Relaxed structures from a DFT study of Hf(NMe2)4 adsorbed on hydroxylated rutile SnO2(110), with 4.7 terminal OH and 4.7 bridging OH per nm²

They can include metastable forms and reference structures, such as a clean host or a free molecule. Learned potentials proposed many of the starting structures, and made any amorphous part.

A slab (C8H48HfN4O108Sn48), relaxed in r2SCAN+rVV10 with the first 90 atoms held:
217
Lattice="11.7086 0 0 4.0184 10.9974 0 0 0 39" pbc="T T F"
H 0.828 0.143 5.003
H 3.453 1.976 5.006
H 6.062 3.806 5
H 8.692 5.643 5.003
H 11.317 7.475 5.007
H 13.927 9.304 5.001
O 2.922 1.295 5.444
O 5.537 3.125 5.444
O 8.164 4.962 5.444
O 10.786 6.794 5.445
O 13.402 8.622 5.445
O 4.319 10.459 5.444
H 6.565 1.755 5.693
H 9.187 3.588 5.692
H 11.807 5.422 5.694
H 2.718 7.256 5.695
H 5.341 9.089 5.694
H 7.963 10.921 5.693
O 7.095 1.01 6.107
O 9.716 2.843 6.107
O 12.337 4.676 6.109
O 3.249 6.51 6.108
O 5.871 8.343 6.108
O 8.492 10.176 6.108
O 9.669 0.12 7.24
O 12.29 1.953 7.241
O 3.202 3.786 7.242
O 5.824 5.619 7.24
O 8.445 7.452 7.241
O 11.066 9.284 7.242
Sn 2.659 1.777 7.392
Sn 5.279 3.61 7.392
Sn 7.901 5.443 7.391
Sn 10.522 7.275 7.392
Sn 13.143 9.109 7.392
Sn 4.056 10.942 7.392
Sn 8.5 1.793 7.465
Sn 11.122 3.626 7.466
Sn 2.034 5.459 7.466
Sn 4.655 7.292 7.465
Sn 7.277 9.125 7.465
Sn 9.898 10.958 7.466
O 4.719 1.633 7.638
O 7.339 3.466 7.635
O 9.961 5.299 7.638
O 12.582 7.132 7.638
O 3.494 8.965 7.635
O 6.116 10.798 7.637
O 7.262 0.776 8.745
O 9.883 2.609 8.745
O 12.504 4.442 8.746
O 3.417 6.274 8.745
O 6.038 8.107 8.745
O 8.659 9.94 8.746
O 11.658 0.071 9.449
O 2.571 1.904 9.449
O 5.192 3.738 9.449
O 7.813 5.571 9.449
O 10.434 7.403 9.45
O 13.056 9.236 9.45
Sn 1.314 0.911 10.747
O 5.114 1.058 10.712
Sn 3.936 2.744 10.747
O 7.735 2.891 10.712
Sn 6.556 4.577 10.747
O 10.356 4.724 10.713
Sn 9.178 6.41 10.747
O 12.977 6.557 10.713
Sn 11.799 8.243 10.747
O 3.89 8.39 10.713
Sn 14.42 10.076 10.748
O 6.511 10.223 10.714
Sn 7.173 0.904 10.802
Sn 9.794 2.737 10.802
Sn 12.415 4.57 10.802
Sn 3.328 6.403 10.802
Sn 5.949 8.236 10.802
Sn 8.57 10.069 10.803
O 9.226 0.759 10.857
O 11.847 2.592 10.857
O 2.76 4.425 10.857
O 5.381 6.258 10.858
O 8.002 8.091 10.858
O 10.623 9.924 10.857
O 2.657 1.782 12.054
O 5.278 3.615 12.054
O 7.899 5.448 12.054
O 10.52 7.28 12.055
O 13.141 9.114 12.055
O 4.054 10.947 12.054
O 9.755 2.801 12.849
O 7.128 0.963 12.85
O 12.363 4.645 12.854
O 3.276 6.476 12.854
O 5.901 8.31 12.853
O 8.529 10.127 12.854
O 3.169 3.83 14.043
Sn 11.702 0.019 14.092
O 9.644 0.163 14.066
Sn 8.467 1.843 14.138
Sn 2.618 1.854 14.11
O 12.271 2.003 14.077
Sn 5.228 3.68 14.092
Sn 11.09 3.68 14.149
Sn 7.847 5.511 14.103
O 5.798 5.665 14.055
Sn 10.472 7.345 14.098
O 8.418 7.492 14.084
Sn 13.095 9.179 14.098
O 11.04 9.325 14.071
Sn 5.846 0.009 14.154
O 4.671 1.689 14.181
O 7.293 3.525 14.184
O 9.906 5.36 14.204
Sn 13.708 5.508 14.156
O 12.53 7.194 14.208
Sn 4.622 7.343 14.157
O 3.443 9.029 14.202
Sn 7.246 9.181 14.157
O 6.072 10.869 14.203
O 9.818 2.698 15.45
O 7.208 0.866 15.459
O 12.43 4.536 15.475
O 3.352 6.346 15.465
O 5.982 8.204 15.454
O 8.609 10.033 15.473
O 11.633 0.14 16.149
O 5.146 3.772 16.123
O 2.576 1.986 16.194
O 7.763 5.588 16.178
O 10.397 7.438 16.172
O 13.006 9.293 16.168
O 3.826 8.441 17.276
O 6.488 10.29 17.3
Sn 1.307 0.965 17.422
O 5.12 1.115 17.411
O 7.705 2.93 17.391
O 10.283 4.764 17.362
Sn 9.12 6.453 17.43
O 12.934 6.616 17.374
Sn 11.767 8.278 17.443
Sn 14.408 10.113 17.414
Sn 7.158 0.953 17.503
Sn 3.947 2.819 17.515
Sn 9.75 2.778 17.484
Sn 6.472 4.602 17.456
Sn 12.351 4.632 17.527
Sn 3.299 6.453 17.517
Sn 5.9 8.318 17.501
Sn 8.539 10.135 17.529
O 9.232 0.787 17.631
O 5.371 6.333 17.606
O 11.807 2.615 17.676
O 2.688 4.468 17.722
O 7.977 8.13 17.674
O 10.614 9.947 17.663
O 2.676 1.738 18.839
O 5.248 3.698 18.756
O 7.902 5.432 18.828
O 10.521 7.242 18.817
O 13.161 9.098 18.817
O 4.116 10.88 18.764
H 3.2 0.995 19.245
H 8.407 4.685 19.213
H 11.015 6.496 19.245
H 4.656 10.123 19.158
H 13.665 8.389 19.278
O 11.88 4.913 19.506
O 3.182 6.934 19.498
O 5.605 8.766 19.463
O 8.315 10.571 19.505
O 7.238 1.063 19.583
O 9.414 3.092 19.557
H 4.971 8.111 19.8
H 6.44 0.614 19.903
H 10.231 3.521 19.877
H 7.79 9.878 19.93
H 12.666 4.961 20.06
H 3.236 6.15 20.054
H 6.138 3.367 20.207
H 0.526 1.022 20.753
H 15.144 9.933 21.034
H 11.258 9.959 21.061
Hf 8.43 1.903 21.244
N 6.354 3.25 21.213
H 5.13 1.512 21.271
H 11.466 2.521 21.306
H 9.153 5.098 21.296
H 7.026 5.251 21.265
N 10.238 0.811 21.39
H 4.256 3.044 21.424
C 11.531 1.446 21.481
H 13.434 9.879 21.491
C 5.173 2.511 21.702
H 5.325 5.045 21.687
C 14.373 10.399 21.665
C 6.325 4.604 21.786
C 10.982 10.223 22.084
H 9.886 10.152 22.162
C 9.507 4.757 22.27
H 10.594 4.941 22.306
N 7.432 0.548 22.442
H 11.976 1.298 22.479
N 9.217 3.36 22.488
H 14.678 10.219 22.71
H 5.214 2.422 22.787
H 6.592 4.567 22.843
H 11.401 9.454 22.751
H 9.049 5.406 23.032
C 7.112 0.832 23.825
C 9.783 2.93 23.753
H 10.854 3.174 23.81
H 9.686 1.85 23.884
H 6.047 0.649 24.033
H 7.325 1.873 24.077
H 7.685 0.193 24.516
H 9.293 3.422 24.608
